Relaxed structures: I-4 Ti3Ge(100) on R3m NiS(11-20)

2 cells of Ti3Ge(100) on 6 of NiS(11-20), with [001] along [1-108]; the film is strained by +3.0% and −4.9% in the plane and +0.7% along its normal. The learned potential PET-MAD placed the film on the substrate, for up to three pairs of terminations. DFT then relaxed up to 6 Å on each side of the interface, with the rest of the substrate held and the rest of the film rigid, and the same atoms of each slab alone.

The interface (24 Ge, 54 Ni, 54 S and 72 Ti atoms), relaxed in r2SCAN+rVV10:
204
Lattice="8.3137 5.4683 0 -2.0784 10.9366 0 0 0 43.2" pbc="T T F"
S 0.057 0.907 7.267
S -0.982 6.375 7.267
S 2.135 6.375 7.267
S 5.253 6.375 7.267
S 1.096 11.843 7.267
S 4.214 11.843 7.267
Ni 0.539 4.934 8.027
Ni 3.657 4.934 8.027
Ni 6.774 4.934 8.027
Ni -0.5 10.402 8.027
Ni 2.618 10.402 8.027
Ni 5.735 10.402 8.027
Ni 1.695 1.765 8.651
Ni 0.655 7.233 8.651
Ni 3.773 7.233 8.651
Ni 6.891 7.233 8.651
Ni 2.734 12.702 8.651
Ni 5.851 12.701 8.651
S 2.077 3.82 8.977
S 5.195 3.82 8.977
S 1.038 9.288 8.977
S 4.156 9.288 8.977
S 7.273 9.288 8.977
S 6.234 14.756 8.977
S 0.525 6.413 10.665
S 3.642 6.413 10.665
S 6.76 6.413 10.665
S -0.515 11.881 10.665
S 2.603 11.881 10.665
S 5.721 11.881 10.665
Ni 2.045 4.749 11
Ni 5.163 4.749 11
Ni 1.006 10.217 11
Ni 4.123 10.217 11
Ni 7.241 10.217 11
Ni 6.202 15.685 11
Ni -0.003 1.44 12.233
S 0.446 3.628 12.233
S 3.564 3.628 12.233
Ni -1.043 6.908 12.233
Ni 2.075 6.908 12.233
Ni 5.193 6.908 12.233
S -0.593 9.097 12.233
S 2.525 9.097 12.233
S 5.642 9.097 12.233
Ni 1.036 12.376 12.233
Ni 4.153 12.376 12.233
S 4.603 14.565 12.233
Ni 2.075 4.748 13.479
Ni 5.193 4.748 13.479
Ni 1.036 10.217 13.479
Ni 4.153 10.217 13.479
Ni 7.271 10.217 13.479
Ni 6.232 15.685 13.479
S 0.447 6.388 13.826
S 3.564 6.388 13.826
S 6.682 6.388 13.826
S -0.593 11.857 13.826
S 2.525 11.857 13.826
S 5.643 11.857 13.826
S 1.494 9.081 15.343
S -0.548 3.635 15.431
S 2.557 3.656 15.432
S -1.662 9.134 15.369
S 4.606 9.086 15.36
S 3.572 14.592 15.404
Ni 1.036 2.036 15.712
Ni -0.007 7.479 15.667
Ni 3.092 7.47 15.725
Ni 6.254 7.512 15.706
Ni 2.12 12.965 15.707
Ni 5.149 12.991 15.704
S 0.504 11.764 16.784
Ni -0.039 9.613 16.881
Ni 3.082 9.605 16.919
S 6.621 11.857 16.901
Ni 4.172 4.149 16.999
S 1.465 6.35 16.988
S 4.507 6.306 16.997
Ni 5.196 15.103 17
Ni 1.108 4.149 17.054
S 7.646 6.394 17.091
Ni 6.35 9.686 17.057
S 3.512 11.803 17.091
Ni 1.107 1.745 18.125
Ni -0.087 7.498 18.103
Ni 6.025 7.473 18.11
Ni 1.963 12.868 18.216
Ni 5.172 12.918 18.23
Ni 3.038 7.408 18.279
S -1.586 9.005 18.548
S 4.576 9.116 18.497
S 1.494 9.13 18.584
S 3.597 14.518 18.723
S 2.486 3.389 18.815
S -0.373 4.478 18.815
S -0.887 11.432 19.935
Ni 1.275 10.764 19.991
Ni -0.61 6.165 20.191
S 6.431 7.238 20.186
Ti 6.05 9.594 20.231
S 3.107 6.299 20.337
S 5.494 12.016 20.349
Ti 0.518 2.713 20.358
Ni 3.682 10.812 20.625
Ni 5.908 4.495 20.665
Ti 2.317 8.443 20.809
Ni 2.262 4.313 20.885
Ni 7.697 5.954 21.238
S 1.969 12.414 21.16
S 0.216 7.736 21.463
Ti 4.054 13.358 21.619
Ti 4.862 6.675 21.839
Ti -0.678 9.948 21.851
Ge 0.124 4.665 21.963
Ge 4.351 9.233 22.23
Ti 2.078 10.528 22.649
Ti 6.715 12.345 22.662
Ge 4.763 4.287 22.776
Ge 0.689 1.509 22.869
Ti 2.326 5.757 22.952
Ti 6.729 8.47 23.001
Ti 3.003 2.535 23.171
Ti 7.104 5.304 23.453
Ti 0.815 8.235 23.881
Ti 4.87 10.949 24.101
Ti 3.772 7.811 24.252
Ge -1.641 8.984 24.327
Ti -0.334 5.09 24.433
Ti -0.014 10.98 24.584
Ti 4.164 13.706 24.553
Ge 2.443 11.866 24.701
Ti 0.27 2.36 25.244
Ge 2.042 4.261 25.196
Ti 4.429 5.114 25.171
Ge 6.171 7.022 25.245
Ti 2.357 9.49 25.838
Ti 6.526 12.246 25.816
Ti 1.753 6.748 25.978
Ti 5.901 9.461 26.099
Ti 5.436 15.845 26.261
Ti 3.272 2.294 26.387
Ti -0.194 9.102 26.694
Ti 3.997 11.882 26.806
Ti 0.182 4.422 27.126
Ti 4.339 7.156 27.126
Ge -0.816 11.745 27.056
Ge 3.341 14.479 27.056
Ti 3.087 4.677 27.784
Ti 7.244 7.411 27.784
Ge -0.271 6.876 27.921
Ge 3.886 9.611 27.921
Ti 1.454 11.012 28.142
Ti 5.61 13.746 28.142
Ti 1.935 8.114 28.584
Ti 6.092 10.848 28.584
Ti 1.782 2.613 28.979
Ti 5.938 5.347 28.979
Ti -1.468 10.465 29.216
Ti 2.688 13.199 29.216
Ge -0.561 3.588 29.664
Ti 1.08 5.533 29.741
Ge 3.595 6.322 29.664
Ti 5.237 8.267 29.741
Ti -0.758 7.807 30.315
Ti 3.399 10.541 30.315
Ge 0.946 9.769 30.4
Ge 5.103 12.503 30.4
Ti 3.418 3.989 30.919
Ti 7.574 6.723 30.919
Ti 0.713 12.21 31.186
Ti 4.87 14.944 31.186
Ti 2.27 7.69 31.433
Ti 6.427 10.424 31.433
Ti 0.854 3.66 31.901
Ti 5.01 6.394 31.901
Ge 0.218 6.254 32.159
Ge 4.375 8.988 32.159
Ti -0.886 9.912 32.242
Ti 3.27 12.646 32.242
Ti 2.056 10.135 32.926
Ti 6.213 12.87 32.926
Ge 0.758 1.425 33.047
Ge 4.915 4.16 33.047
Ti 2.468 5.523 33.362
Ti 6.625 8.258 33.362
Ti 2.946 2.689 33.766
Ti 7.102 5.423 33.766
Ti 0.713 8.051 34.065
Ti 4.869 10.785 34.065
Ti -0.406 5.008 34.323
Ti 3.751 7.742 34.323
Ti 0.103 10.951 34.715
Ti 4.26 13.685 34.715
Ge -1.657 9.202 34.869
Ge 2.5 11.936 34.869
Ti 0.151 2.326 35.369
Ti 4.308 5.06 35.369
Ge 1.937 4.089 35.713
Ge 6.094 6.823 35.713
Ti 2.638 9.581 35.697
Ti 6.795 12.315 35.697
Ti 1.724 6.554 35.939
Ti 5.88 9.288 35.939

The strained slab of I-4 Ti3Ge(100) alone (24 Ge and 72 Ti atoms), relaxed in r2SCAN+rVV10:
96
Lattice="8.3137 5.4683 0 -2.0784 10.9366 0 0 0 28" pbc="T T F"
Ti 2.243 7.844 6.832
Ti 6.397 10.585 6.843
Ge 0.147 6.466 7.165
Ge 4.313 9.186 7.17
Ti 0.617 3.809 7.256
Ti 4.772 6.524 7.271
Ti -0.506 9.614 7.388
Ti 3.643 12.329 7.384
Ge 0.806 1.283 7.85
Ge 4.976 4.002 7.852
Ti 1.981 10.183 8.035
Ti 6.121 12.935 8.014
Ti 2.486 5.571 8.32
Ti 6.649 8.308 8.319
Ti 2.984 2.591 8.682
Ti 7.148 5.318 8.683
Ti 0.765 8.073 9.266
Ti 4.918 10.81 9.268
Ti -0.422 5.031 9.424
Ti 3.73 7.762 9.428
Ge -1.591 9.076 9.852
Ti 0.061 10.992 9.925
Ge 2.561 11.814 9.855
Ti 4.222 13.721 9.93
Ti 0.287 2.293 10.34
Ti 4.445 5.025 10.337
Ge 2.003 4.226 10.529
Ge 6.159 6.958 10.525
Ti 2.37 9.461 11.12
Ti 6.527 12.194 11.121
Ti 1.789 6.681 11.366
Ti 5.949 9.415 11.365
Ti 3.324 2.224 11.616
Ti 7.482 4.957 11.614
Ti -0.184 9.116 12.095
Ti 3.973 11.851 12.096
Ge -0.813 11.735 12.337
Ge 3.344 14.469 12.337
Ti 0.184 4.412 12.408
Ti 4.341 7.146 12.408
Ti 3.09 4.667 13.065
Ti 7.246 7.401 13.065
Ge -0.269 6.867 13.203
Ge 3.888 9.601 13.203
Ti 1.456 11.002 13.424
Ti 5.613 13.736 13.424
Ti 1.938 8.104 13.866
Ti 6.095 10.838 13.866
Ti 1.784 2.603 14.26
Ti 5.941 5.337 14.26
Ti -1.466 10.455 14.498
Ti 2.691 13.189 14.498
Ge -0.559 3.578 14.945
Ge 3.598 6.312 14.945
Ti 1.083 5.523 15.023
Ti 5.239 8.258 15.023
Ti -0.756 7.798 15.597
Ti 3.401 10.532 15.597
Ge 0.948 9.759 15.682
Ge 5.105 12.493 15.682
Ti 3.42 3.979 16.201
Ti 7.577 6.713 16.201
Ti 0.715 12.2 16.468
Ti 4.872 14.934 16.468
Ti 2.273 7.68 16.715
Ti 6.429 10.414 16.715
Ti 0.856 3.65 17.182
Ti 5.013 6.384 17.182
Ge 0.22 6.244 17.441
Ge 4.377 8.978 17.441
Ti -0.884 9.902 17.524
Ti 3.273 12.636 17.524
Ti 2.058 10.126 18.207
Ti 6.215 12.86 18.207
Ge 0.761 1.416 18.328
Ge 4.918 4.15 18.328
Ti 2.471 5.514 18.643
Ti 6.628 8.248 18.643
Ti 2.948 2.679 19.047
Ti 7.105 5.413 19.047
Ti 0.715 8.041 19.347
Ti 4.872 10.775 19.347
Ti -0.404 4.999 19.604
Ti 3.753 7.733 19.604
Ti 0.106 10.941 19.996
Ti 4.262 13.675 19.996
Ge -1.655 9.192 20.15
Ge 2.502 11.926 20.15
Ti 0.153 2.316 20.65
Ti 4.31 5.051 20.65
Ge 1.939 4.079 20.995
Ge 6.096 6.813 20.995
Ti 2.641 9.571 20.978
Ti 6.798 12.306 20.978
Ti 1.726 6.545 21.221
Ti 5.883 9.279 21.221

The interface (24 Ge, 54 Ni, 54 S and 72 Ti atoms), relaxed in r2SCAN+rVV10:
204
Lattice="8.3137 5.4683 0 -2.0784 10.9366 0 0 0 43.2" pbc="T T F"
S 0.057 0.907 7.256
S -0.982 6.375 7.256
S 2.135 6.375 7.256
S 5.253 6.375 7.256
S 1.096 11.843 7.256
S 4.214 11.843 7.256
Ni 0.539 4.934 8.017
Ni 3.657 4.934 8.017
Ni 6.774 4.934 8.017
Ni -0.5 10.402 8.017
Ni 2.618 10.402 8.017
Ni 5.735 10.402 8.017
Ni 1.695 1.765 8.641
Ni 0.655 7.233 8.641
Ni 3.773 7.233 8.641
Ni 6.891 7.233 8.641
Ni 2.734 12.702 8.641
Ni 5.851 12.701 8.641
S 2.077 3.82 8.967
S 5.195 3.82 8.967
S 1.038 9.288 8.967
S 4.156 9.288 8.967
S 7.273 9.288 8.967
S 6.234 14.756 8.967
S 0.525 6.413 10.655
S 3.642 6.413 10.655
S 6.76 6.413 10.655
S -0.515 11.881 10.655
S 2.603 11.881 10.655
S 5.721 11.881 10.655
Ni 2.045 4.749 10.99
Ni 5.163 4.749 10.99
Ni 1.006 10.217 10.99
Ni 4.123 10.217 10.99
Ni 7.241 10.217 10.99
Ni 6.202 15.685 10.99
Ni -0.003 1.44 12.222
S 0.446 3.628 12.222
S 3.564 3.628 12.222
Ni -1.043 6.908 12.222
Ni 2.075 6.908 12.222
Ni 5.193 6.908 12.222
S -0.593 9.097 12.222
S 2.525 9.097 12.222
S 5.642 9.097 12.222
Ni 1.036 12.376 12.222
Ni 4.153 12.376 12.222
S 4.603 14.565 12.222
Ni 2.075 4.748 13.469
Ni 5.193 4.748 13.469
Ni 1.036 10.217 13.469
Ni 4.153 10.217 13.469
Ni 7.271 10.217 13.469
Ni 6.232 15.685 13.469
S 0.447 6.388 13.816
S 3.564 6.388 13.816
S 6.682 6.388 13.816
S -0.593 11.857 13.816
S 2.525 11.857 13.816
S 5.643 11.857 13.816
S -0.568 3.626 15.329
S 3.594 14.439 15.284
S 2.499 3.7 15.437
S 4.601 9.131 15.353
S -1.584 9.219 15.444
S 1.464 9.149 15.531
Ni 6.245 7.508 15.622
Ni 5.305 13.034 15.577
Ni 0.985 2.045 15.705
Ni 3.018 7.524 15.671
Ni 1.965 12.939 15.705
Ni -0.04 7.526 15.801
S 4.584 6.309 16.628
Ni 4.2 4.184 16.806
Ni 6.187 9.678 16.785
Ni 3.195 9.608 16.944
S 6.528 11.809 16.938
Ni 5.144 15.076 16.946
Ni 0.899 4.123 17.029
S 1.326 6.334 17.117
S 7.473 6.317 17.14
S 0.184 11.851 17.051
Ni -0.145 9.653 17.211
S 3.22 11.758 17.191
Ni 5.843 7.489 18.034
Ni 4.941 12.911 18.04
Ni 3.147 7.06 18.074
Ni 1.745 13.062 18.186
Ni 0.681 1.926 18.316
Ni -0.192 7.331 18.317
S 5.588 3.677 18.483
S 7.407 9.02 18.587
S 6.493 14.357 18.724
S 2.142 3.485 18.81
S 4.091 8.836 18.893
S 0.844 9.82 19.299
Ni 2.883 10.702 19.262
S 3.683 5.864 19.822
S 4.808 11.784 19.924
S 0.353 6.258 20.242
Ti 2.068 8.063 20.233
Ni 0.937 11.866 20.259
S 0.701 0.816 20.429
Ni 5.317 4.476 20.539
Ni 1.996 4.812 20.684
Ni 5.906 15.246 20.786
Ti -0.468 3.912 20.943
Ni 6.664 11.486 20.99
S 2.162 13.458 21.046
Ti 4.699 9.713 21.104
S 6.097 7.791 21.289
Ge 2.42 10.587 21.73
Ti 3.931 6.801 21.865
Ti -0.148 10.178 21.89
Ti 4.274 12.87 21.92
Ge -1.46 8.005 22.103
Ti 8.034 6.816 22.457
Ge 1.508 3.481 22.613
Ti 3.944 4.183 22.69
Ti 1.047 6.174 22.766
Ti 1.173 12.379 23.142
Ti 2.252 8.541 23.213
Ti 6.326 11.114 23.303
Ge 5.759 5.78 23.415
Ti 5.439 15.025 23.54
Ti 5.604 8.462 23.612
Ti 3.772 10.995 23.979
Ti -0.383 8.49 24.346
Ge -0.918 11.126 24.309
Ge 3.205 13.554 24.316
Ti -0.116 3.624 24.512
Ti 3.619 6.335 24.519
Ti 2.862 3.686 25.176
Ge -0.444 6.1 25.256
Ti 7.173 6.546 25.307
Ge 3.631 8.848 25.342
Ti 1.309 10.393 25.473
Ti 5.434 12.988 25.454
Ti 5.843 10.118 25.941
Ti 1.611 7.437 25.98
Ti 5.598 4.497 26.156
Ti 1.528 1.863 26.393
Ti -1.557 9.787 26.56
Ti 2.605 12.529 26.633
Ge 3.379 5.59 27.018
Ge 7.536 8.324 27.018
Ti 0.864 4.801 27.095
Ti 5.021 7.535 27.095
Ti -0.974 7.075 27.669
Ti 3.183 9.809 27.669
Ge 0.73 9.037 27.755
Ge 4.886 11.771 27.755
Ti 3.202 3.257 28.274
Ti 7.358 5.991 28.274
Ti 0.519 11.476 28.518
Ti 4.676 14.21 28.518
Ti 2.065 6.991 28.817
Ti 6.222 9.725 28.817
Ti 0.629 2.927 29.278
Ti 4.785 5.661 29.278
Ge 0.008 5.544 29.537
Ge 4.164 8.278 29.537
Ti -1.073 9.158 29.607
Ti 3.084 11.892 29.607
Ti 1.832 9.413 30.265
Ti 5.989 12.147 30.265
Ge 0.552 0.676 30.402
Ge 4.709 3.41 30.402
Ti 2.277 4.811 30.624
Ti 6.434 7.546 30.624
Ti 2.754 1.914 31.081
Ti 6.911 4.648 31.081
Ti 0.503 7.374 31.428
Ti 4.66 10.108 31.428
Ti -0.651 4.27 31.672
Ti 3.506 7.004 31.672
Ge 2.322 11.073 32.132
Ge 6.479 13.807 32.132
Ti -0.201 10.276 32.283
Ti 3.956 13.01 32.283
Ti 0.055 1.578 32.819
Ti 4.212 4.312 32.819
Ge 1.76 3.544 32.877
Ge 5.917 6.278 32.877
Ti 2.178 8.729 33.403
Ti 6.334 11.463 33.403
Ti 1.497 6.022 33.592
Ti 5.654 8.756 33.592
Ti 0.966 12.423 33.928
Ti 5.123 15.157 33.928
Ti -0.383 8.385 34.359
Ti 3.774 11.119 34.359
Ti -0.18 3.847 34.538
Ti 3.977 6.581 34.538
Ge -1.1 10.985 34.87
Ge 3.057 13.719 34.87
Ti 2.811 4.204 35.248
Ti 6.968 6.938 35.248
Ti 1.341 10.185 35.619
Ti 5.498 12.92 35.619
Ge -0.503 6.154 35.746
Ge 3.654 8.888 35.746
Ti 1.705 7.341 35.977
Ti 5.862 10.075 35.977

The strained slab of I-4 Ti3Ge(100) alone (24 Ge and 72 Ti atoms), relaxed in r2SCAN+rVV10:
96
Lattice="8.3137 5.4683 0 -2.0784 10.9366 0 0 0 28" pbc="T T F"
Ti 0.385 7.427 6.766
Ti 4.542 10.161 6.766
Ge 2.207 11.076 6.933
Ge 6.364 13.81 6.933
Ti -0.43 4.42 7.071
Ti 3.727 7.154 7.071
Ti -0.228 10.243 7.318
Ti 3.929 12.978 7.318
Ge 1.8 3.455 7.836
Ge 5.957 6.189 7.836
Ti 0.008 1.608 7.988
Ti 4.165 4.343 7.988
Ti 2.201 8.787 8.416
Ti 6.358 11.521 8.416
Ti 1.446 6.008 8.654
Ti 5.603 8.742 8.654
Ti 1.051 12.416 8.816
Ti 5.207 15.15 8.816
Ti -0.389 8.381 9.317
Ti 3.768 11.115 9.318
Ti -0.122 3.667 9.71
Ti 4.035 6.401 9.71
Ge -1.011 10.96 9.689
Ge 3.146 13.694 9.689
Ti 2.888 3.843 10.433
Ti 7.045 6.577 10.433
Ge -0.505 6.147 10.557
Ge 3.652 8.881 10.557
Ti 1.256 10.312 10.754
Ti 5.412 13.046 10.754
Ti 1.688 7.401 11.222
Ti 5.844 10.135 11.222
Ti 1.529 1.841 11.61
Ti 5.686 4.576 11.61
Ti -1.63 9.758 11.892
Ti 2.527 12.492 11.892
Ge 3.372 5.588 12.273
Ge 7.529 8.322 12.273
Ti 0.857 4.799 12.35
Ti 5.014 7.534 12.35
Ti -0.981 7.073 12.924
Ti 3.176 9.808 12.924
Ge 0.723 9.035 13.009
Ge 4.88 11.769 13.009
Ti 3.195 3.255 13.529
Ti 7.351 5.989 13.529
Ti 0.512 11.475 13.773
Ti 4.669 14.209 13.773
Ti 2.058 6.989 14.072
Ti 6.215 9.723 14.072
Ti 0.622 2.925 14.533
Ti 4.778 5.659 14.533
Ge 0.001 5.543 14.792
Ge 4.157 8.277 14.792
Ti -1.08 9.156 14.862
Ti 3.077 11.89 14.862
Ti 1.825 9.411 15.52
Ti 5.982 12.146 15.52
Ge 0.545 0.674 15.657
Ge 4.702 3.408 15.657
Ti 2.27 4.81 15.879
Ti 6.426 7.544 15.879
Ti 2.747 1.912 16.336
Ti 6.904 4.646 16.336
Ti 0.496 7.372 16.683
Ti 4.653 10.107 16.683
Ti -0.658 4.268 16.926
Ti 3.498 7.002 16.926
Ge 2.315 11.072 17.387
Ge 6.472 13.806 17.387
Ti -0.208 10.275 17.538
Ti 3.949 13.009 17.538
Ti 0.048 1.577 18.074
Ge 1.753 3.542 18.132
Ti 4.205 4.311 18.074
Ge 5.91 6.276 18.132
Ti 2.171 8.727 18.658
Ti 6.327 11.462 18.658
Ti 1.49 6.02 18.847
Ti 5.647 8.754 18.847
Ti 0.959 12.421 19.183
Ti 5.116 15.155 19.183
Ti -0.39 8.383 19.614
Ti 3.767 11.117 19.614
Ti -0.187 3.845 19.793
Ti 3.97 6.58 19.793
Ge -1.107 10.983 20.125
Ge 3.05 13.717 20.125
Ti 2.804 4.202 20.503
Ti 6.961 6.936 20.503
Ti 1.334 10.184 20.874
Ti 5.491 12.918 20.874
Ge -0.51 6.153 21.001
Ge 3.647 8.887 21.001
Ti 1.698 7.339 21.232
Ti 5.855 10.073 21.232

The interface (24 Ge, 54 Ni, 54 S and 72 Ti atoms), relaxed in r2SCAN+rVV10:
204
Lattice="8.3137 5.4683 0 -2.0784 10.9366 0 0 0 43.2" pbc="T T F"
S 1.765 3.626 7.36
S 4.883 3.626 7.36
S 0.726 9.094 7.36
S 3.843 9.094 7.36
S 6.961 9.094 7.36
S 5.922 14.562 7.36
Ni 0.179 2.309 8.012
Ni 3.296 2.31 8.012
Ni -0.861 7.778 8.012
Ni 2.257 7.778 8.012
Ni 5.375 7.778 8.012
Ni 4.335 13.246 8.012
S 0.654 6.426 8.912
S 3.771 6.426 8.912
S 6.889 6.426 8.912
S -0.385 11.894 8.912
S 2.732 11.894 8.912
S 5.85 11.894 8.912
Ni 1.943 4.643 9.328
Ni 5.061 4.643 9.328
Ni 0.904 10.111 9.328
Ni 4.022 10.111 9.328
Ni 7.139 10.111 9.328
Ni 6.1 15.579 9.328
Ni 0.06 1.426 10.576
S 0.365 3.626 10.611
S 3.482 3.626 10.611
Ni -0.979 6.894 10.576
Ni 2.139 6.894 10.576
Ni 5.257 6.894 10.576
S -0.674 9.094 10.611
S 2.443 9.094 10.611
S 5.561 9.094 10.611
Ni 1.1 12.363 10.576
Ni 4.217 12.363 10.576
S 4.521 14.562 10.611
Ni 2.038 4.761 11.823
Ni 5.156 4.761 11.823
Ni 0.999 10.229 11.823
Ni 4.117 10.229 11.823
Ni 7.234 10.229 11.823
Ni 6.195 15.698 11.823
S 0.447 6.388 12.173
S 3.564 6.388 12.173
S 6.682 6.388 12.173
S -0.593 11.857 12.173
S 2.525 11.857 12.173
S 5.643 11.857 12.173
S -0.593 3.654 13.721
S 2.525 3.654 13.721
S -1.632 9.122 13.721
S 1.486 9.122 13.721
S 4.603 9.122 13.721
S 3.564 14.591 13.721
Ni 1.036 2.014 14.068
Ni -0.003 7.483 14.068
Ni 3.114 7.483 14.068
Ni 6.232 7.483 14.068
Ni 2.075 12.951 14.068
Ni 5.193 12.951 14.068
Ni 1.068 4.182 15.327
Ni 4.152 4.179 15.322
S 7.725 6.347 15.314
S 4.61 6.359 15.285
Ni -0.022 9.63 15.288
Ni 3.138 9.633 15.29
Ni 6.273 9.649 15.318
S 0.448 11.823 15.268
Ni 5.187 15.106 15.313
S 1.461 6.38 15.358
S 3.507 11.835 15.36
S 6.632 11.834 15.388
Ni 1.078 2.005 16.528
Ni 6.277 7.497 16.544
Ni -0.005 7.513 16.622
Ni 3.151 7.467 16.553
Ni 2.04 12.979 16.605
Ni 5.054 12.974 16.552
S 4.698 9.08 16.83
S 1.53 9.246 16.831
S -0.449 3.639 16.929
S 5.632 3.713 16.947
S 2.563 3.657 16.956
S -1.651 9.045 17.009
S -0.55 11.652 18.292
S 3.592 6.25 18.395
S 6.731 6.497 18.494
Ni 1.414 10.731 18.454
S 5.243 12.023 18.517
S 0.384 6.456 18.64
Ni 4.536 10.015 18.707
Ni 6.121 15.779 18.733
Ni 2.083 4.859 18.753
Ni 5.316 4.967 18.798
Ni -0.366 4.396 19.018
Ni -1.411 7.826 19.024
S 2.312 12.613 19.284
S 2.585 9.388 19.64
Ni 0.128 1.555 19.744
Ni 2.324 7.195 19.818
S 6.092 8.953 19.789
S 1.175 3.378 20.241
Ni 0.374 12.364 20.18
Ni 4.061 11.729 20.338
Ni 6.05 6.926 20.642
S 4.391 15.146 20.588
S -0.762 9.072 20.676
Ti 0.009 6.613 20.944
Ti 4.255 9.165 21.218
Ge 6.018 11.117 21.5
Ti -1.92 10.941 21.621
Ti 2.663 13.33 21.57
S 3.604 4.302 21.687
Ti 7.583 9.041 21.711
Ti 1.55 10.788 21.665
Ge 1.813 8.179 21.902
Ti 5.646 13.573 21.884
Ti 3.445 6.461 22.148
Ti 1.901 2.492 22.419
Ti 5.825 5.132 22.706
Ge 1.052 5.158 22.949
Ge 5.524 7.71 22.921
Ti -0.202 8.666 23.075
Ti 4.088 11.323 23.067
Ge -0.36 11.178 23.674
Ti 7.086 11.644 23.736
Ti 3.205 8.813 23.848
Ge 3.807 13.807 23.85
Ti 7.73 7.103 23.966
Ti 3.378 4.377 24.104
Ti 1.795 12.363 24.406
Ti 5.955 15.169 24.413
Ti 1.647 6.858 24.835
Ti 5.798 9.555 24.826
Ti 0.671 3.837 25.11
Ti 4.818 6.534 25.116
Ge -0.666 7.877 25.555
Ti 0.991 9.799 25.589
Ge 3.486 10.617 25.578
Ti 5.175 12.514 25.642
Ti 1.281 1.13 26.144
Ti 5.418 3.892 26.181
Ge 2.996 3.058 26.309
Ge 7.154 5.827 26.272
Ti -0.825 5.501 26.782
Ti 3.332 8.236 26.782
Ti 2.728 5.518 27.026
Ti 6.885 8.252 27.026
Ti 2.195 11.97 27.325
Ti 6.352 14.704 27.325
Ti 0.759 7.905 27.786
Ti 4.915 10.64 27.786
Ge 0.138 10.523 28.045
Ge 4.294 13.257 28.045
Ti 1.135 3.2 28.115
Ti 5.292 5.934 28.115
Ti -0.116 0.721 28.773
Ti 4.04 3.455 28.773
Ge 0.682 5.655 28.91
Ge 4.839 8.389 28.91
Ti 2.407 9.79 29.132
Ti 6.564 12.524 29.132
Ti 2.889 6.892 29.573
Ti 7.046 9.626 29.573
Ti 0.656 12.328 29.968
Ti 4.813 15.062 29.968
Ti -0.515 9.243 30.206
Ti 3.642 11.977 30.206
Ge 0.404 2.364 30.632
Ge 4.56 5.098 30.632
Ti 2.057 4.293 30.689
Ti 6.214 7.027 30.689
Ti 0.19 6.612 31.288
Ti 4.346 9.346 31.288
Ge 1.897 8.555 31.386
Ge 6.053 11.289 31.386
Ti -1.821 10.965 31.98
Ti 2.336 13.699 31.98
Ti 1.636 11.006 32.181
Ti 5.793 13.74 32.181
Ti 3.181 6.432 32.424
Ti 7.337 9.166 32.424
Ti 1.831 2.414 32.882
Ti 5.988 5.148 32.882
Ge 1.134 4.971 33.046
Ge 5.29 7.705 33.046
Ti 0.05 8.736 33.223
Ti 4.207 11.471 33.223
Ti 2.981 8.881 33.87
Ti 7.138 11.615 33.87
Ti 3.399 4.272 34.195
Ti 7.556 7.006 34.195
Ge -0.424 11.28 34.366
Ge 3.733 14.015 34.366
Ti 1.897 12.315 34.621
Ti 6.054 15.049 34.621
Ti 1.485 6.794 34.804
Ti 5.642 9.528 34.804
Ti 0.258 3.762 35.046
Ti 4.415 6.496 35.046
Ti 1 9.604 35.71
Ti 5.157 12.338 35.71
Ge -0.722 7.789 35.877
Ge 3.435 10.523 35.877

The strained slab of I-4 Ti3Ge(100) alone (24 Ge and 72 Ti atoms), relaxed in r2SCAN+rVV10:
96
Lattice="8.3137 5.4683 0 -2.0784 10.9366 0 0 0 28" pbc="T T F"
Ge 1.868 8.492 6.547
Ge 6.025 11.226 6.547
Ti 0.057 6.664 6.697
Ti 4.213 9.398 6.697
Ti -1.815 10.809 7.417
Ti 2.342 13.541 7.418
Ti 1.551 10.892 7.581
Ti 5.709 13.627 7.58
Ti 3.167 6.556 7.832
Ti 7.324 9.29 7.831
Ti 1.757 2.449 8.246
Ti 5.914 5.184 8.247
Ge 1.193 5.032 8.316
Ge 5.349 7.766 8.316
Ti 0.089 8.676 8.526
Ti 4.246 11.411 8.526
Ti 2.96 8.971 9.129
Ti 7.117 11.705 9.129
Ge -0.349 11.128 9.412
Ge 3.808 13.862 9.412
Ti 3.485 4.327 9.522
Ti 7.642 7.061 9.522
Ti 1.837 12.373 9.989
Ti 5.994 15.107 9.989
Ti 1.706 6.835 10.356
Ti 5.862 9.569 10.356
Ti 0.603 3.77 10.575
Ti 4.759 6.504 10.575
Ge -0.622 7.843 11.058
Ge 3.535 10.578 11.058
Ti 1.028 9.772 11.158
Ti 5.185 12.506 11.158
Ti 1.266 1.139 11.75
Ge 2.986 3.073 11.811
Ti 5.423 3.873 11.75
Ge 7.143 5.807 11.811
Ti -0.801 5.493 12.315
Ti 3.356 8.227 12.315
Ti 2.752 5.51 12.56
Ti 6.909 8.244 12.56
Ti 2.219 11.961 12.859
Ti 6.376 14.695 12.859
Ti 0.783 7.897 13.319
Ti 4.94 10.631 13.319
Ti 1.159 3.192 13.649
Ti 5.316 5.926 13.649
Ge 0.162 10.514 13.578
Ge 4.319 13.249 13.578
Ti -0.092 0.713 14.306
Ti 4.065 3.447 14.306
Ge 0.706 5.646 14.444
Ge 4.863 8.38 14.444
Ti 2.431 9.782 14.665
Ti 6.588 12.516 14.665
Ti 2.913 6.884 15.107
Ti 7.07 9.618 15.107
Ti 0.68 12.319 15.501
Ti 4.837 15.053 15.501
Ti -0.491 9.235 15.739
Ti 3.666 11.969 15.739
Ge 0.428 2.355 16.165
Ti 2.081 4.285 16.222
Ge 4.585 5.09 16.165
Ti 6.238 7.019 16.222
Ti 0.214 6.603 16.821
Ti 4.37 9.337 16.821
Ge 1.921 8.547 16.919
Ge 6.077 11.281 16.919
Ti -1.796 10.956 17.513
Ti 2.36 13.691 17.513
Ti 1.66 10.997 17.714
Ti 5.817 13.731 17.714
Ti 3.205 6.424 17.957
Ti 7.362 9.158 17.957
Ti 1.855 2.406 18.416
Ti 6.012 5.14 18.416
Ge 1.158 4.963 18.58
Ge 5.314 7.697 18.58
Ti 0.074 8.728 18.756
Ti 4.231 11.462 18.756
Ti -1.152 6.138 19.404
Ti 3.005 8.872 19.404
Ti 3.423 4.264 19.729
Ti 7.58 6.998 19.729
Ge -0.4 11.272 19.9
Ge 3.757 14.006 19.9
Ti 1.921 12.306 20.154
Ti 6.078 15.04 20.154
Ti 1.509 6.785 20.338
Ti 5.666 9.519 20.338
Ti 0.282 3.753 20.58
Ti 4.439 6.487 20.58
Ti 1.024 9.595 21.243
Ti 5.181 12.329 21.243
Ge -0.698 7.78 21.411
Ge 3.459 10.514 21.411
